Relaxed point defects in GdRb4Cs3O5 (P1)

Each is one defect in a periodic cell, named by the atoms that it adds and removes. Nearby atoms may have rearranged, and its site needn't be the most stable one. Unless it was free, the lattice is the bulk crystal's, which may come from another functional.

One interstitial O atom (Cs3GdO6Rb4, net moment 7 μB), relaxed in r2SCAN with the lattice free:
14
Lattice="0.733 6.8688 -0.0172 4.2523 2.0703 5.5685 4.8795 -1.6814 -5.8322" pbc="T T T"
O 3.246 0.935 -3.007
Rb 5.61 -0.367 -2.903
Cs 4.036 3.565 -1.75
O 6.86 4.897 -0.651
Cs 0.494 3.615 -0.117
Rb 3.316 0.465 0.16
O 0.525 0.883 0.243
Rb 7.053 0.657 0.563
O 1.392 6.373 0.778
O 4.386 2.927 0.955
Gd 6.129 4.187 1.293
O 5.413 5.897 2.432
Cs 2.764 4.75 2.657
Rb 5.019 1.63 3.407
